Relaxed structures from a DFT study of Mn substituting for Co at the coincidence interface of Si-terminated CoSi2(111) with β-Si3N4(0001)

They can include metastable forms and reference structures, such as a clean host or a free molecule. Learned potentials proposed many of the starting structures, and made any amorphous part.

A periodic cell (Co31MnSi64), relaxed in r2SCAN:
96
Lattice="10.6311 0 0 0 10.6311 0 0 0 10.6311" pbc="T T T"
Co 0.003 0.005 0.003
Mn 5.318 2.53 0.003
Co 2.682 2.671 0.003
Co 7.951 2.669 0.003
Co 5.316 5.23 0.003
Co 0 5.319 0.003
Co 2.694 7.982 0.003
Co 7.939 7.982 0.003
Si 1.318 1.337 1.326
Si 9.315 1.337 1.329
Si 1.318 3.989 1.337
Si 9.315 3.985 1.334
Si 3.987 6.623 1.333
Si 6.645 6.617 1.33
Si 1.333 6.654 1.324
Si 9.3 6.657 1.327
Si 1.319 9.29 1.33
Si 4.01 9.288 1.31
Si 6.625 9.292 1.313
Si 9.314 9.287 1.325
Si 3.922 1.344 1.398
Si 6.709 1.339 1.396
Si 3.93 4.028 1.392
Si 6.702 4.028 1.39
Co 5.316 2.669 2.638
Co 5.317 7.982 2.626
Co 2.702 10.612 2.618
Co 7.934 10.612 2.62
Co 0 2.643 2.661
Co 2.637 5.331 2.682
Co 7.994 5.329 2.68
Co 0.001 7.98 2.66
Si 1.34 1.308 3.982
Si 3.993 1.337 4.002
Si 6.639 1.338 4.003
Si 9.293 1.305 3.977
Si 1.325 3.972 3.993
Si 3.984 3.989 4.002
Si 6.648 3.985 4
Si 9.307 3.976 3.997
Si 1.315 6.66 4.005
Si 3.995 6.653 3.986
Si 6.639 6.657 3.988
Si 9.316 6.655 4.002
Si 1.34 9.31 3.979
Si 3.991 9.29 4.002
Si 6.642 9.287 3.998
Si 9.294 9.311 3.983
Co 5.316 0.005 5.319
Co 2.659 2.644 5.319
Co 7.973 2.643 5.318
Co 0.001 5.307 5.318
Co 5.318 5.319 5.317
Co 2.66 7.979 5.318
Co 7.974 7.979 5.318
Co 0.001 10.629 5.319
Si 3.992 1.339 6.636
Si 6.641 1.336 6.634
Si 1.324 3.978 6.644
Si 3.985 3.987 6.634
Si 6.647 3.989 6.637
Si 9.31 3.971 6.639
Si 1.317 6.656 6.631
Si 6.64 6.652 6.648
Si 9.316 6.659 6.634
Si 3.994 9.287 6.636
Si 6.641 9.289 6.638
Si 1.341 1.305 6.655
Si 9.292 1.308 6.661
Si 3.994 6.656 6.65
Si 1.339 9.311 6.658
Si 9.293 9.31 6.656
Co 0.002 2.643 7.977
Co 5.316 2.671 7.998
Co 2.639 5.331 7.956
Co 7.995 5.329 7.955
Co 0.001 7.979 7.976
Co 5.316 7.98 8.01
Co 2.701 10.612 8.017
Co 7.931 10.612 8.02
Si 3.924 1.342 9.239
Si 6.71 1.344 9.238
Si 3.929 4.03 9.248
Si 6.705 4.027 9.246
Si 1.318 1.338 9.311
Si 9.317 1.335 9.308
Si 1.319 3.987 9.3
Si 9.313 3.988 9.303
Si 3.989 6.618 9.304
Si 6.644 6.621 9.306
Si 1.331 6.657 9.313
Si 9.302 6.653 9.31
Si 1.321 9.287 9.308
Si 4.01 9.293 9.327
Si 6.625 9.285 9.322
Si 9.313 9.29 9.31

A periodic cell (Co19MnN32Si64), relaxed in r2SCAN with the first 26 atoms held:
116
Lattice="7.5171 0 0 -3.7586 6.51 0 3.7586 -2.17 27.2728" pbc="T T T"
Si 3.755 2.171 0.519
Si 0.167 2.176 0.615
Si -1.964 5.275 0.615
Si 1.785 5.571 0.615
Si 9.728 -1.459 23.218
Si 5.142 -1.187 23.218
Si 7.67 2.648 23.218
N -0.004 4.341 23.22
N 2.367 0.247 23.263
N 6.115 1.931 23.263
N 2.783 4.335 23.263
N 8.937 -1.884 24.659
N 5.17 -0.29 24.659
N 8.434 2.176 24.659
Si 2.268 1.125 24.775
Si 5.404 1.406 24.775
N 3.755 2.171 24.774
Si 3.593 3.982 24.775
Si 9.295 -1.256 26.278
Si 5.535 -0.913 26.278
Si 7.711 2.172 26.278
Si 3.755 2.171 26.638
Co 7.246 -2.151 27.038
Co 9.51 0.845 27.038
Co 5.784 1.308 27.038
Co -0.004 4.341 27.212
Si 3.69 0.025 2.108
Si 5.633 3.209 2.107
Si 1.902 3.304 2.107
Si 7.496 0.01 2.199
Co 0.031 2.192 2.876
Co 3.743 2.18 2.874
Co -1.914 5.388 2.875
Co 1.825 5.475 2.882
Si 3.712 4.35 3.649
Si 1.878 1.074 3.658
Si 5.633 1.124 3.67
Si -0.021 4.354 3.67
Si -0.027 2.196 5.184
Si 3.732 2.179 5.183
Si -1.907 5.445 5.182
Si 1.84 5.452 5.189
Co 3.731 4.356 5.934
Co 1.844 1.108 5.952
Co 5.612 1.108 5.974
Co -0.04 4.366 5.985
Si 7.49 0.02 6.725
Si 1.845 3.281 6.703
Si 5.613 3.27 6.75
Si 3.72 0.031 6.753
Si 1.797 1.147 8.221
Si 3.761 4.353 8.175
Si 5.626 1.096 8.252
Si -0.055 4.384 8.275
Co 1.847 3.341 9.013
Co 7.508 -0.02 9.066
Co 3.664 0.083 9.095
Co 5.614 3.241 9.114
Si 3.701 2.196 9.669
Si 0.024 2.18 9.815
Si -1.856 5.428 9.833
Si 1.772 5.542 9.788
Mn 3.68 4.349 10.606
Si 1.873 3.351 11.3
Si 3.615 0.108 11.38
Si 7.535 0.103 11.379
Si 5.666 3.072 11.388
Co 5.535 -0.803 12.144
Co 0.396 2.141 12.2
Co 5.477 5.168 12.195
Si 0.001 4.352 12.529
Si 5.848 1.274 12.842
Si 1.982 0.818 12.899
Si 3.54 4.603 12.964
Si 0.166 2.513 14.406
N 0.011 4.319 14.406
Si -1.62 5.11 14.416
Si 1.499 5.334 14.395
N 2.423 0.294 14.53
N 6.079 1.883 14.496
N 2.84 4.236 14.514
N 5.194 -0.278 15.897
Si 5.322 1.431 15.948
N 0.976 2.148 15.916
N 5.16 4.593 15.916
Si 2.389 1.181 15.972
N 3.784 2.148 15.991
Si 3.627 3.833 15.973
Si 5.154 -1.175 17.378
N 2.37 0.219 17.412
N 6.154 1.908 17.395
Si 0.196 2.624 17.383
N 0.009 4.327 17.362
N 2.789 4.333 17.403
Si 5.96 5.022 17.39
N 5.165 -0.232 18.838
N 0.997 2.148 18.848
N 5.136 4.566 18.848
Si 2.392 1.138 18.876
Si 5.341 1.481 18.863
N 3.768 2.16 18.881
Si 3.567 3.861 18.875
Si 9.704 -1.497 20.313
Si 5.137 -1.151 20.307
N 2.364 0.214 20.335
N 6.15 1.927 20.327
Si 7.72 2.632 20.309
N 0.003 4.335 20.299
N 2.772 4.35 20.33
N 5.162 -0.231 21.77
Si 2.378 1.156 21.798
Si 5.326 1.48 21.794
N 0.98 2.153 21.775
N 3.759 2.168 21.805
Si 3.57 3.869 21.798
N 5.133 4.581 21.774

A periodic cell (Co19MnN32Si64), relaxed in r2SCAN with the first 26 atoms held:
116
Lattice="7.5171 0 0 -3.7586 6.51 0 3.7586 -2.17 27.2728" pbc="T T T"
Si 3.755 2.171 0.519
Si 0.167 2.176 0.615
Si -1.964 5.275 0.615
Si 1.785 5.571 0.615
Si 9.728 -1.459 23.218
Si 5.142 -1.187 23.218
Si 7.67 2.648 23.218
N -0.004 4.341 23.22
N 2.367 0.247 23.263
N 6.115 1.931 23.263
N 2.783 4.335 23.263
N 8.937 -1.884 24.659
N 5.17 -0.29 24.659
N 8.434 2.176 24.659
Si 2.268 1.125 24.775
Si 5.404 1.406 24.775
N 3.755 2.171 24.774
Si 3.593 3.982 24.775
Si 9.295 -1.256 26.278
Si 5.535 -0.913 26.278
Si 7.711 2.172 26.278
Si 3.755 2.171 26.638
Co 7.246 -2.151 27.038
Co 9.51 0.845 27.038
Co 5.784 1.308 27.038
Co -0.004 4.341 27.212
Si 3.691 -0.025 2.104
Si 5.635 3.162 2.098
Si 1.911 3.253 2.101
Si 7.499 -0.047 2.194
Co 0.04 2.13 2.862
Co 3.744 2.124 2.869
Co -1.912 5.334 2.869
Co 1.829 5.419 2.872
Si -0.017 4.289 3.638
Si 3.714 4.291 3.636
Si 1.882 1.009 3.653
Si 5.635 1.063 3.65
Si -0.015 2.079 5.166
Si 3.734 2.076 5.171
Si -1.905 5.33 5.169
Si 1.842 5.349 5.174
Co 1.852 0.985 5.947
Co 5.619 1.006 5.945
Co -0.034 4.237 5.936
Co 3.725 4.248 5.918
Si 3.736 -0.098 6.698
Si 7.488 -0.093 6.714
Si 1.849 3.153 6.693
Si 5.605 3.16 6.709
Si 1.847 0.95 8.225
Si 5.626 0.967 8.218
Si -0.036 4.164 8.211
Si 3.728 4.219 8.165
Co 3.746 -0.177 9.003
Co 7.491 -0.136 9.047
Co 1.859 3.123 9.005
Co 5.582 3.144 9.054
Si 3.728 1.967 9.695
Si 1.817 5.302 9.674
Si -0.016 2.024 9.788
Si -1.882 5.328 9.779
Mn 3.625 4.255 10.628
Si 3.656 -0.194 11.275
Si 1.904 2.944 11.277
Si 5.71 2.975 11.326
Si 7.585 -0.066 11.391
Co 3.823 1.946 11.962
Co 5.523 5.144 12.129
Co 0.152 2.001 12.209
Si 0.022 4.244 12.439
Si 2.043 0.856 12.905
Si 3.79 3.972 12.964
Si 5.585 1.155 13.148
N 0.122 4.462 14.273
Si 5.304 -0.91 14.446
Si 0.18 2.579 14.428
N 2.864 4.466 14.41
Si -1.604 5.131 14.381
N 2.331 0.309 14.558
N 6.098 2.036 14.625
N 0.989 2.249 15.937
N 3.741 2.25 15.949
Si 3.592 3.95 15.911
N 5.182 4.611 15.9
N 5.177 -0.149 15.997
Si 2.372 1.238 15.971
Si 5.303 1.57 16.037
Si 5.149 -1.1 17.418
N 2.355 0.275 17.41
Si 0.2 2.699 17.407
N 0.011 4.399 17.368
N 2.792 4.418 17.384
Si 5.952 5.074 17.378
N 6.148 2.005 17.467
N 5.133 4.613 18.84
N 5.163 -0.18 18.881
Si 2.386 1.181 18.879
Si 5.336 1.532 18.907
N 1 2.199 18.862
N 3.761 2.205 18.876
Si 3.564 3.909 18.853
Si 9.7 -1.468 20.308
Si 5.136 -1.126 20.322
N 2.361 0.243 20.332
Si 7.72 2.664 20.324
N -0.001 4.365 20.306
N 2.771 4.376 20.324
N 6.149 1.964 20.36
N 5.16 -0.217 21.785
Si 2.378 1.167 21.802
Si 5.321 1.492 21.806
N 0.984 2.168 21.78
N 3.756 2.181 21.808
Si 3.569 3.883 21.791
N 5.13 4.599 21.77

A periodic cell (Co20N32Si64), relaxed in r2SCAN with the first 26 atoms held:
116
Lattice="7.5171 0 0 -3.7586 6.51 0 3.7586 -2.17 27.2728" pbc="T T T"
Si 3.755 2.171 0.519
Si 0.167 2.176 0.615
Si -1.964 5.275 0.615
Si 1.785 5.571 0.615
Si 9.728 -1.459 23.218
Si 5.142 -1.187 23.218
Si 7.67 2.648 23.218
N -0.004 4.341 23.22
N 2.367 0.247 23.263
N 6.115 1.931 23.263
N 2.783 4.335 23.263
N 8.937 -1.884 24.659
N 5.17 -0.29 24.659
N 8.434 2.176 24.659
Si 2.268 1.125 24.775
Si 5.404 1.406 24.775
N 3.755 2.171 24.774
Si 3.593 3.982 24.775
Si 9.295 -1.256 26.278
Si 5.535 -0.913 26.278
Si 7.711 2.172 26.278
Si 3.755 2.171 26.638
Co 7.246 -2.151 27.038
Co 9.51 0.845 27.038
Co 5.784 1.308 27.038
Co -0.004 4.341 27.212
Si 3.693 -0.037 2.104
Si 1.916 3.242 2.104
Si 5.641 3.152 2.101
Si 7.505 -0.06 2.196
Co 0.047 2.116 2.862
Co 3.75 2.109 2.872
Co -1.904 5.324 2.871
Co 1.832 5.411 2.87
Si -0.01 4.274 3.642
Si 3.72 4.28 3.634
Si 1.887 0.997 3.663
Si 5.644 1.052 3.655
Si -0.005 2.059 5.164
Si 3.741 2.056 5.177
Si -1.897 5.311 5.171
Si 1.851 5.331 5.173
Co -0.022 4.211 5.94
Co 3.733 4.229 5.909
Co 1.855 0.967 5.965
Co 5.633 0.987 5.954
Si 3.746 -0.121 6.699
Si 7.497 -0.123 6.726
Si 1.866 3.137 6.704
Si 5.61 3.146 6.706
Si 3.753 4.202 8.147
Si 1.857 0.935 8.238
Si 5.63 0.945 8.221
Si -0.02 4.16 8.21
Co 3.747 -0.19 8.997
Co 1.899 3.126 9.04
Co 7.493 -0.177 9.093
Co 5.596 3.127 9.066
Si 1.812 5.297 9.644
Si 3.754 1.938 9.685
Si 0.004 2.009 9.799
Si -1.859 5.307 9.752
Co 3.607 4.257 10.662
Si 3.658 -0.175 11.263
Si 1.898 2.938 11.287
Si 5.745 2.953 11.327
Si 7.602 -0.044 11.4
Co 3.823 1.988 11.958
Co 5.491 5.127 12.108
Co 0.159 2.009 12.22
Si 0.025 4.258 12.427
Si 2.034 0.875 12.888
Si 3.797 3.965 13.002
Si 5.593 1.172 13.145
N 0.109 4.478 14.264
Si 5.29 -0.893 14.446
Si 0.174 2.589 14.424
N 2.85 4.484 14.418
Si -1.615 5.137 14.376
N 2.322 0.317 14.538
N 6.091 2.051 14.627
N 0.981 2.257 15.933
N 3.73 2.26 15.942
Si 3.58 3.961 15.915
N 5.172 4.622 15.897
N 5.164 -0.137 15.997
Si 2.363 1.243 15.96
Si 5.293 1.583 16.037
Si 5.14 -1.09 17.418
N 2.349 0.282 17.401
Si 0.193 2.705 17.405
N 0.004 4.406 17.363
N 2.784 4.428 17.387
Si 5.946 5.081 17.375
N 6.14 2.014 17.467
N 5.128 4.62 18.838
N 5.156 -0.174 18.881
Si 2.381 1.186 18.875
Si 5.331 1.538 18.907
N 0.994 2.204 18.858
N 3.755 2.211 18.872
Si 3.559 3.915 18.854
Si 9.697 -1.464 20.307
Si 5.132 -1.122 20.323
N 2.358 0.248 20.327
Si 7.717 2.667 20.324
N -0.004 4.368 20.304
N 2.768 4.38 20.325
N 6.146 1.967 20.359
N 5.157 -0.215 21.785
Si 2.377 1.168 21.801
Si 5.32 1.494 21.807
N 0.982 2.169 21.778
N 3.755 2.183 21.805
Si 3.568 3.885 21.791
N 5.129 4.601 21.768

A periodic cell (Co19MnN32Si64, net moment 2.3 μB), relaxed in r2SCAN with the first 26 atoms held:
116
Lattice="7.5171 0 0 -3.7586 6.51 0 3.7586 -2.17 27.2728" pbc="T T T"
Si 3.755 2.171 0.519
Si 0.167 2.176 0.615
Si -1.964 5.275 0.615
Si 1.785 5.571 0.615
Si 9.728 -1.459 23.218
Si 5.142 -1.187 23.218
Si 7.67 2.648 23.218
N -0.004 4.341 23.22
N 2.367 0.247 23.263
N 6.115 1.931 23.263
N 2.783 4.335 23.263
N 8.937 -1.884 24.659
N 5.17 -0.29 24.659
N 8.434 2.176 24.659
Si 2.268 1.125 24.775
Si 5.404 1.406 24.775
N 3.755 2.171 24.774
Si 3.593 3.982 24.775
Si 9.295 -1.256 26.278
Si 5.535 -0.913 26.278
Si 7.711 2.172 26.278
Si 3.755 2.171 26.638
Co 7.246 -2.151 27.038
Co 9.51 0.845 27.038
Co 5.784 1.308 27.038
Co -0.004 4.341 27.212
Si 3.7 0.014 2.105
Si 5.642 3.202 2.106
Si 1.914 3.288 2.107
Si 7.51 -0.002 2.198
Co 0.043 2.179 2.871
Co 3.755 2.169 2.867
Co -1.902 5.378 2.873
Co 1.841 5.461 2.873
Si 1.891 1.063 3.654
Si 5.646 1.11 3.654
Si -0.005 4.341 3.651
Si 3.727 4.338 3.655
Si -0.006 2.166 5.179
Si 3.752 2.166 5.174
Si -1.886 5.42 5.179
Si 1.872 5.422 5.181
Co 1.872 1.089 5.944
Co 5.625 1.078 5.944
Co 3.757 4.334 5.945
Co -0.008 4.336 5.951
Si 3.741 -0.004 6.715
Si 7.51 -0.002 6.715
Si 5.635 3.242 6.717
Si 1.876 3.26 6.717
Si 5.6 1.039 8.226
Si 1.849 1.125 8.227
Si -0.009 4.333 8.245
Si 3.799 4.331 8.229
Co 3.667 -0.018 9.032
Co 7.509 -0.003 9.022
Co 5.683 3.183 9.035
Co 1.904 3.33 9.032
Si 3.751 2.166 9.739
Si 0.09 2.145 9.795
Si -1.953 5.351 9.793
Si 1.846 5.514 9.792
Si 3.519 -0.041 11.268
Si 7.512 -0.003 11.336
Si 5.779 3.068 11.272
Si 1.959 3.472 11.268
Co 5.468 -0.759 12.162
Co 0.363 2.146 12.164
Mn 3.751 2.164 12.171
Co 5.433 5.117 12.163
Si -0.005 4.337 12.556
Si 1.895 0.746 12.917
Si 5.915 1.267 12.915
Si 3.455 4.486 12.913
Si 5.211 -1.101 14.419
Si 0.195 2.542 14.42
N -0.004 4.338 14.426
Si 5.859 5.064 14.42
N 2.334 0.251 14.547
N 6.125 1.897 14.545
N 2.806 4.358 14.544
N 5.131 -0.231 15.931
N 0.988 2.176 15.932
N 3.754 2.169 15.935
N 5.144 4.561 15.931
Si 2.374 1.174 15.97
Si 5.306 1.471 15.97
Si 3.583 3.861 15.969
Si 5.13 -1.152 17.392
N 2.354 0.222 17.413
N 6.141 1.93 17.413
Si 0.19 2.639 17.392
N -0.004 4.339 17.373
N 2.769 4.356 17.412
Si 5.943 5.021 17.392
N 5.152 -0.218 18.854
Si 2.381 1.143 18.875
Si 5.33 1.493 18.875
N 0.988 2.153 18.854
N 3.755 2.17 18.869
Si 3.553 3.872 18.875
N 5.124 4.574 18.854
Si 9.697 -1.492 20.314
Si 5.129 -1.145 20.314
N 2.359 0.219 20.335
N 6.142 1.937 20.335
Si 7.713 2.638 20.314
N -0.004 4.34 20.304
N 2.763 4.354 20.335
N 5.158 -0.227 21.776
Si 2.375 1.157 21.798
Si 5.322 1.483 21.798
N 0.977 2.154 21.776
N 3.755 2.17 21.805
Si 3.567 3.872 21.798
N 5.129 4.584 21.776

A periodic cell (Co19MnN32Si64, net moment 1 μB), relaxed in r2SCAN with the first 26 atoms held:
116
Lattice="7.5171 0 0 -3.7586 6.51 0 3.7586 -2.17 27.2728" pbc="T T T"
Si 3.755 2.171 0.519
Si 0.167 2.176 0.615
Si -1.964 5.275 0.615
Si 1.785 5.571 0.615
Si 9.728 -1.459 23.218
Si 5.142 -1.187 23.218
Si 7.67 2.648 23.218
N -0.004 4.341 23.22
N 2.367 0.247 23.263
N 6.115 1.931 23.263
N 2.783 4.335 23.263
N 8.937 -1.884 24.659
N 5.17 -0.29 24.659
N 8.434 2.176 24.659
Si 2.268 1.125 24.775
Si 5.404 1.406 24.775
N 3.755 2.171 24.774
Si 3.593 3.982 24.775
Si 9.295 -1.256 26.278
Si 5.535 -0.913 26.278
Si 7.711 2.172 26.278
Si 3.755 2.171 26.638
Co 7.246 -2.151 27.038
Co 9.51 0.845 27.038
Co 5.784 1.308 27.038
Co -0.004 4.341 27.212
Si 3.705 0.002 2.108
Si 5.645 3.191 2.107
Si 1.917 3.276 2.107
Si 7.514 -0.015 2.2
Co 0.049 2.164 2.869
Co 3.756 2.156 2.869
Co -1.898 5.365 2.873
Co 1.847 5.445 2.872
Si 1.896 1.047 3.657
Si 5.65 1.096 3.652
Si -0.001 4.324 3.655
Si 3.731 4.323 3.658
Si 0.003 2.141 5.178
Si 3.756 2.146 5.174
Si -1.881 5.389 5.178
Si 1.875 5.401 5.177
Co 1.881 1.051 5.95
Co 5.631 1.059 5.94
Co -0.002 4.308 5.956
Co 3.76 4.313 5.953
Si 3.755 -0.034 6.708
Si 7.51 -0.024 6.708
Si 1.881 3.225 6.716
Si 5.639 3.215 6.726
Si 5.611 1.02 8.226
Si 1.861 1.066 8.237
Si 3.781 4.298 8.239
Si 0.003 4.276 8.255
Co 3.705 -0.065 9.021
Co 7.509 -0.022 9.014
Co 1.914 3.233 9.024
Co 5.664 3.16 9.051
Si 3.758 2.12 9.713
Si 1.882 5.391 9.72
Si 0.068 2.128 9.816
Si -1.957 5.333 9.78
Si 3.427 -0.073 11.246
Si 5.736 3.115 11.315
Si 1.996 3.37 11.303
Si 7.549 0.036 11.373
Co 3.833 2.017 11.987
Mn 5.444 -0.688 12.07
Co 5.442 5.195 12.148
Co 0.281 2.192 12.163
Si -0.006 4.366 12.546
Si 1.936 0.913 12.901
Si 3.514 4.364 12.875
Si 5.862 1.321 12.986
Si 5.236 -1.084 14.395
Si 0.181 2.592 14.435
N -0.01 4.383 14.423
Si 5.855 5.126 14.403
N 2.322 0.317 14.521
N 2.81 4.332 14.502
N 6.109 1.966 14.583
N 5.159 -0.218 15.921
N 0.983 2.209 15.937
N 5.135 4.611 15.914
Si 2.369 1.207 15.967
Si 5.303 1.488 15.991
N 3.756 2.188 15.962
Si 3.586 3.881 15.951
Si 5.133 -1.138 17.384
N 2.351 0.245 17.407
N 6.142 1.948 17.429
Si 0.187 2.662 17.4
N -0.009 4.362 17.373
N 2.768 4.368 17.402
Si 5.938 5.046 17.382
N 5.121 4.589 18.846
N 5.152 -0.208 18.853
Si 2.381 1.158 18.873
Si 5.329 1.504 18.883
N 0.989 2.17 18.857
N 3.755 2.182 18.879
Si 3.551 3.884 18.866
Si 9.695 -1.484 20.309
Si 5.128 -1.139 20.311
N 2.357 0.227 20.332
N 6.143 1.943 20.342
Si 7.713 2.646 20.317
N -0.006 4.348 20.306
N 2.763 4.362 20.332
N 5.156 -0.225 21.777
Si 2.376 1.16 21.797
Si 5.32 1.485 21.799
N 0.978 2.158 21.778
N 3.754 2.174 21.808
Si 3.567 3.876 21.794
N 5.129 4.59 21.774

A periodic cell (Co19MnN32Si64, net moment 2.1 μB), relaxed in r2SCAN with the first 26 atoms held:
116
Lattice="7.5171 0 0 -3.7586 6.51 0 3.7586 -2.17 27.2728" pbc="T T T"
Si 3.755 2.171 0.519
Si 0.167 2.176 0.615
Si -1.964 5.275 0.615
Si 1.785 5.571 0.615
Si 9.728 -1.459 23.218
Si 5.142 -1.187 23.218
Si 7.67 2.648 23.218
N -0.004 4.341 23.22
N 2.367 0.247 23.263
N 6.115 1.931 23.263
N 2.783 4.335 23.263
N 8.937 -1.884 24.659
N 5.17 -0.29 24.659
N 8.434 2.176 24.659
Si 2.268 1.125 24.775
Si 5.404 1.406 24.775
N 3.755 2.171 24.774
Si 3.593 3.982 24.775
Si 9.295 -1.256 26.278
Si 5.535 -0.913 26.278
Si 7.711 2.172 26.278
Si 3.755 2.171 26.638
Co 7.246 -2.151 27.038
Co 9.51 0.845 27.038
Co 5.784 1.308 27.038
Co -0.004 4.341 27.212
Si 3.698 -0.021 2.104
Si 5.643 3.166 2.097
Si 1.915 3.253 2.105
Si 7.508 -0.042 2.196
Co 0.05 2.134 2.863
Co 3.748 2.129 2.865
Co -1.905 5.339 2.868
Co 1.841 5.418 2.867
Si 5.645 1.068 3.627
Si -0.007 4.292 3.638
Si 1.891 1.015 3.659
Si 3.724 4.292 3.65
Si 0.004 2.093 5.165
Si 3.742 2.096 5.167
Si -1.891 5.344 5.167
Si 1.866 5.343 5.167
Co 5.626 1.006 5.903
Co -0.017 4.259 5.936
Co 3.754 4.262 5.945
Co 1.873 0.995 5.964
Si 3.747 -0.091 6.705
Si 7.506 -0.084 6.708
Si 1.869 3.174 6.708
Si 5.63 3.168 6.692
Si 5.619 0.96 8.122
Si 1.866 0.978 8.24
Si -0.033 4.232 8.211
Si 3.787 4.244 8.216
Co 3.758 -0.125 9.049
Co 5.656 3.078 9.03
Co 1.878 3.196 9.02
Co 7.486 -0.088 9.051
Si 3.687 2.079 9.688
Si 1.882 5.27 9.691
Si 0.094 2.089 9.758
Si -1.932 5.286 9.777
Mn 5.657 0.913 10.604
Si 3.553 -0.196 11.311
Si 1.951 3.126 11.303
Si 5.638 3.126 11.323
Si 7.538 -0.168 11.43
Co 3.792 1.95 11.973
Co 0.115 2.015 12.152
Co 5.426 5.144 12.175
Si 0.013 4.241 12.439
Si 1.983 0.913 12.906
Si 3.634 4.027 12.895
Si 5.523 1.113 13.174
N 0.09 4.453 14.274
Si 0.153 2.576 14.411
N 2.827 4.459 14.436
Si -1.635 5.135 14.393
Si 5.271 -0.922 14.467
N 2.292 0.316 14.549
N 6.075 2.026 14.611
N 0.962 2.248 15.925
N 3.721 2.245 15.948
Si 3.571 3.944 15.914
N 5.163 4.604 15.906
N 5.15 -0.15 16.01
Si 2.347 1.237 15.967
Si 5.283 1.568 16.037
Si 5.134 -1.102 17.427
N 2.335 0.274 17.406
Si 0.184 2.698 17.402
N -0.005 4.399 17.371
N 2.777 4.415 17.39
Si 5.937 5.072 17.38
N 6.133 2.004 17.463
N 5.122 4.611 18.843
N 5.153 -0.18 18.886
Si 2.374 1.18 18.876
Si 5.325 1.532 18.907
N 0.988 2.199 18.857
N 3.75 2.203 18.876
Si 3.553 3.907 18.857
Si 9.693 -1.468 20.309
Si 5.129 -1.126 20.327
N 2.353 0.243 20.33
Si 7.713 2.664 20.323
N -0.007 4.365 20.307
N 2.764 4.374 20.328
N 6.143 1.964 20.358
N 5.156 -0.216 21.787
Si 2.375 1.166 21.801
Si 5.319 1.492 21.807
N 0.98 2.167 21.777
N 3.753 2.18 21.807
Si 3.567 3.882 21.792
N 5.128 4.598 21.771

A slab (Co19MnN32Si64, net moment 3.2 μB), relaxed in r2SCAN with the first 26 atoms held:
116
Lattice="7.5171 0 0 -3.7586 6.51 0 0 0 38.84" pbc="T T F"
Si 0.153 2.648 15.513
N -0.004 4.341 15.516
Si -1.548 5.051 15.513
Si 1.383 5.323 15.513
N 2.367 0.247 15.559
N 6.115 1.93 15.559
N 2.783 4.335 15.559
N 0.917 2.176 16.954
N -2.339 4.626 16.954
N 1.41 6.22 16.954
Si 2.268 1.125 17.071
Si 5.404 1.406 17.071
N 3.755 2.171 17.07
Si 3.593 3.981 17.071
Si 0.194 2.171 18.574
Si -1.982 5.254 18.574
Si 1.775 5.597 18.574
Si 3.755 2.171 18.934
Co 1.993 0.845 19.334
Co 5.784 1.308 19.334
Co 3.487 4.359 19.334
Co -0.004 4.341 19.508
Si 7.513 0.001 20.088
Si 3.926 0.006 20.184
Si 1.795 3.105 20.184
Si 5.544 3.401 20.184
N -0.004 4.341 6.497
N 2.316 0.265 6.725
N 6.125 1.878 6.725
N 2.823 4.37 6.725
Si -0.03 2.67 6.978
Si -1.438 5.198 6.978
Si 1.456 5.154 6.978
Si 2.369 1.163 8.145
Si 5.321 1.474 8.145
Si 3.575 3.875 8.145
N 3.755 2.171 8.187
N 1.012 2.252 8.244
N -2.321 4.505 8.244
N 1.297 6.265 8.244
N 2.315 0.241 9.673
N 6.146 1.888 9.673
Si 0.178 2.627 9.724
N -0.004 4.341 9.679
N 2.804 4.383 9.673
Si -1.579 5.04 9.724
Si 1.389 5.355 9.724
Si 2.382 1.146 11.144
Si 5.329 1.494 11.144
N 3.755 2.171 11.149
Si 3.554 3.872 11.144
N 0.991 2.162 11.165
N -2.389 4.569 11.165
N 1.386 6.292 11.165
N 2.36 0.224 12.619
N 6.138 1.936 12.619
Si 0.191 2.638 12.618
N -0.004 4.341 12.609
N 2.766 4.352 12.619
Si -1.576 5.023 12.618
Si 1.374 5.361 12.618
Si 2.376 1.156 14.087
Si 5.322 1.484 14.087
N 0.976 2.151 14.074
N 3.755 2.171 14.099
Si 3.566 3.872 14.087
N -2.39 4.587 14.074
N 1.403 6.284 14.074
Si 1.887 1.033 21.674
Si 5.674 1.134 21.673
Si 3.698 4.362 21.674
Si -0.006 4.347 21.768
Co 3.808 0.016 22.447
Co 7.51 0.005 22.442
Co 1.856 3.207 22.444
Co 5.597 3.304 22.447
Si -0.038 2.171 23.222
Si 3.754 2.175 23.23
Si 1.892 5.4 23.223
Si -1.871 5.458 23.224
Si 3.761 0.012 24.76
Si 7.51 0.01 24.757
Si 1.869 3.254 24.758
Si 5.623 3.272 24.76
Co -0.016 2.178 25.508
Co 3.751 2.181 25.535
Co -1.884 5.445 25.51
Co 1.878 5.428 25.508
Si 1.866 1.099 26.301
Si 5.633 1.089 26.3
Si -0.007 4.351 26.288
Si 3.756 4.357 26.302
Si -0.011 2.186 27.805
Si 3.75 2.188 27.843
Si -1.886 5.446 27.806
Si 1.875 5.441 27.804
Co 1.857 1.097 28.608
Co 5.641 1.09 28.607
Co -0.008 4.355 28.582
Co 3.755 4.371 28.61
Si -0.008 0.015 29.428
Si 3.748 0.018 29.367
Si 1.877 3.268 29.37
Si 5.627 3.263 29.371
Si 1.861 1.101 30.893
Si 5.638 1.096 30.893
Si -0.007 4.358 30.852
Si 3.754 4.372 30.895
Co 3.747 0.024 31.663
Co 1.879 3.273 31.667
Co 5.627 3.266 31.668
Mn -0.007 0.02 32.1
Si 3.751 2.186 32.275
Si -0.004 2.387 32.438
Si -1.718 5.34 32.431
Si 1.7 5.346 32.431
